Relaxed structures from a DFT study of these cases:
- the A step (close-packed, with a square microfacet) on the N-ended (111) surface of TiN (Fm-3m); unreconstructed, one layer high, from the vicinal (113) surface with terraces 4.3 Å wide
- the (113) surface of TiN (Fm-3m); unreconstructed, vicinal to N-ended (111)

They can include metastable forms, forms that only their symmetry keeps from distorting, and reference structures, such as a clean host or a free molecule. Many lattices were held, and may come from another functional.

A slab (4 N and 3 Ti atoms), relaxed in PBEsol:
7
Lattice="2.9776 0 0 1.4888 2.5786 0 0 0 19.3" pbc="T T F"
N 1.489 0.86 6.23
Ti 0 0 7.018
N 2.978 1.719 8.518
Ti 1.489 0.86 9.65
N 0 0 10.782
Ti 2.978 1.719 12.282
N 1.489 0.86 13.07

A slab (5 N and 4 Ti atoms), relaxed in PBEsol:
9
Lattice="2.9776 0 0 1.4888 2.5786 0 0 0 21.7" pbc="T T F"
N 1.489 0.86 6.19
Ti 0 0 6.977
N 2.978 1.719 8.481
Ti 1.489 0.86 9.613
N 0 0 10.85
Ti 2.978 1.719 12.087
N 1.489 0.86 13.219
Ti 0 0 14.723
N 2.978 1.719 15.51

A slab (6 N and 5 Ti atoms), relaxed in PBEsol:
11
Lattice="2.9776 0 0 1.4888 2.5786 0 0 0 24.2" pbc="T T F"
N 1.489 0.86 6.238
Ti 0 0 7.024
N 2.978 1.719 8.529
Ti 1.489 0.86 9.657
N 0 0 10.876
Ti 2.978 1.719 12.1
N 1.489 0.86 13.324
Ti 0 0 14.543
N 2.978 1.719 15.671
Ti 1.489 0.86 17.176
N 0 0 17.962

A slab (7 N and 6 Ti atoms), relaxed in PBEsol:
13
Lattice="2.9776 0 0 1.4888 2.5786 0 0 0 26.6" pbc="T T F"
N 1.489 0.86 6.215
Ti 0 0 7.001
N 2.978 1.719 8.507
Ti 1.489 0.86 9.637
N 0 0 10.866
Ti 2.978 1.719 12.083
N 1.489 0.86 13.3
Ti 0 0 14.517
N 2.978 1.719 15.734
Ti 1.489 0.86 16.963
N 0 0 18.093
Ti 2.978 1.719 19.599
N 1.489 0.86 20.385

A slab (8 N and 7 Ti atoms), relaxed in PBEsol:
15
Lattice="2.9776 0 0 1.4888 2.5786 0 0 0 29" pbc="T T F"
N 1.489 0.86 6.204
Ti 0 0 6.991
N 2.978 1.719 8.496
Ti 1.489 0.86 9.625
N 0 0 10.852
Ti 2.978 1.719 12.071
N 1.489 0.86 13.292
Ti 0 0 14.5
N 2.978 1.719 15.708
Ti 1.489 0.86 16.929
N 0 0 18.148
Ti 2.978 1.719 19.375
N 1.489 0.86 20.504
Ti 0 0 22.009
N 2.978 1.719 22.796

A slab (9 N and 8 Ti atoms), relaxed in PBEsol:
17
Lattice="2.9776 0 0 1.4888 2.5786 0 0 0 31.4" pbc="T T F"
N 1.489 0.86 6.186
Ti 0 0 6.972
N 2.978 1.719 8.478
Ti 1.489 0.86 9.608
N 0 0 10.835
Ti 2.978 1.719 12.049
N 1.489 0.86 13.274
Ti 0 0 14.489
N 2.978 1.719 15.7
Ti 1.489 0.86 16.911
N 0 0 18.126
Ti 2.978 1.719 19.351
N 1.489 0.86 20.565
Ti 0 0 21.792
N 2.978 1.719 22.922
Ti 1.489 0.86 24.428
N 0 0 25.214

A slab (10 N and 9 Ti atoms), relaxed in PBEsol:
19
Lattice="2.9776 0 0 1.4888 2.5786 0 0 0 33.9" pbc="T T F"
N 1.489 0.86 6.221
Ti 0 0 7.008
N 2.978 1.719 8.513
Ti 1.489 0.86 9.642
N 0 0 10.869
Ti 2.978 1.719 12.088
N 1.489 0.86 13.309
Ti 0 0 14.518
N 2.978 1.719 15.733
Ti 1.489 0.86 16.95
N 0 0 18.167
Ti 2.978 1.719 19.382
N 1.489 0.86 20.591
Ti 0 0 21.812
N 2.978 1.719 23.031
Ti 1.489 0.86 24.258
N 0 0 25.387
Ti 2.978 1.719 26.892
N 1.489 0.86 27.679

A slab (11 N and 10 Ti atoms), relaxed in PBEsol:
21
Lattice="2.9776 0 0 1.4888 2.5786 0 0 0 36.3" pbc="T T F"
N 1.489 0.86 6.207
Ti 0 0 6.993
N 2.978 1.719 8.499
Ti 1.489 0.86 9.628
N 0 0 10.855
Ti 2.978 1.719 12.07
N 1.489 0.86 13.294
Ti 0 0 14.508
N 2.978 1.719 15.718
Ti 1.489 0.86 16.928
N 0 0 18.15
Ti 2.978 1.719 19.372
N 1.489 0.86 20.582
Ti 0 0 21.792
N 2.978 1.719 23.006
Ti 1.489 0.86 24.23
N 0 0 25.445
Ti 2.978 1.719 26.672
N 1.489 0.86 27.801
Ti 0 0 29.307
N 2.978 1.719 30.093

A slab (12 N and 11 Ti atoms), relaxed in PBEsol:
23
Lattice="2.9776 0 0 1.4888 2.5786 0 0 0 38.7" pbc="T T F"
N 1.489 0.86 6.189
Ti 0 0 6.976
N 2.978 1.719 8.481
Ti 1.489 0.86 9.61
N 0 0 10.838
Ti 2.978 1.719 12.055
N 1.489 0.86 13.277
Ti 0 0 14.488
N 2.978 1.719 15.702
Ti 1.489 0.86 16.917
N 0 0 18.135
Ti 2.978 1.719 19.35
N 1.489 0.86 20.565
Ti 0 0 21.783
N 2.978 1.719 22.998
Ti 1.489 0.86 24.212
N 0 0 25.423
Ti 2.978 1.719 26.645
N 1.489 0.86 27.862
Ti 0 0 29.09
N 2.978 1.719 30.219
Ti 1.489 0.86 31.724
N 0 0 32.511

A slab (9 N and 8 Ti atoms), relaxed in PBEsol:
17
Lattice="2.9776 0 0 1.4888 4.9377 0 0 0 22.2" pbc="T T F"
N 3.722 3.159 6.209
Ti 2.233 2.083 6.759
N 0.744 0.653 7.326
Ti 3.722 4.285 7.768
N 2.233 2.919 8.54
Ti 0.744 1.551 9.274
N 2.233 0.207 9.819
Ti 2.233 3.82 10.431
N 0.744 2.469 11.1
Ti 2.233 1.118 11.769
N 2.233 4.731 12.381
Ti 3.722 3.387 12.926
N 2.233 2.018 13.66
Ti 0.744 0.653 14.432
N 3.722 4.285 14.874
Ti 2.233 2.855 15.441
N 0.744 1.779 15.991

A slab (8 N and 9 Ti atoms), relaxed in PBEsol:
17
Lattice="2.9776 0 0 1.4888 4.9377 0 0 0 22.2" pbc="T T F"
Ti 2.978 0.814 6.213
N 2.978 4.49 6.577
Ti 1.489 3.229 7.332
N 2.978 1.808 7.9
Ti 1.489 0.467 8.579
N 1.489 4.039 9.201
Ti 2.978 2.665 9.796
N 1.489 1.359 10.479
Ti 0 0 11.1
N 2.978 3.579 11.721
Ti 1.489 2.272 12.404
N 2.978 0.898 12.999
Ti 2.978 4.471 13.621
N 1.489 3.13 14.3
Ti 2.978 1.708 14.868
N 1.489 0.448 15.623
Ti 1.489 4.123 15.987
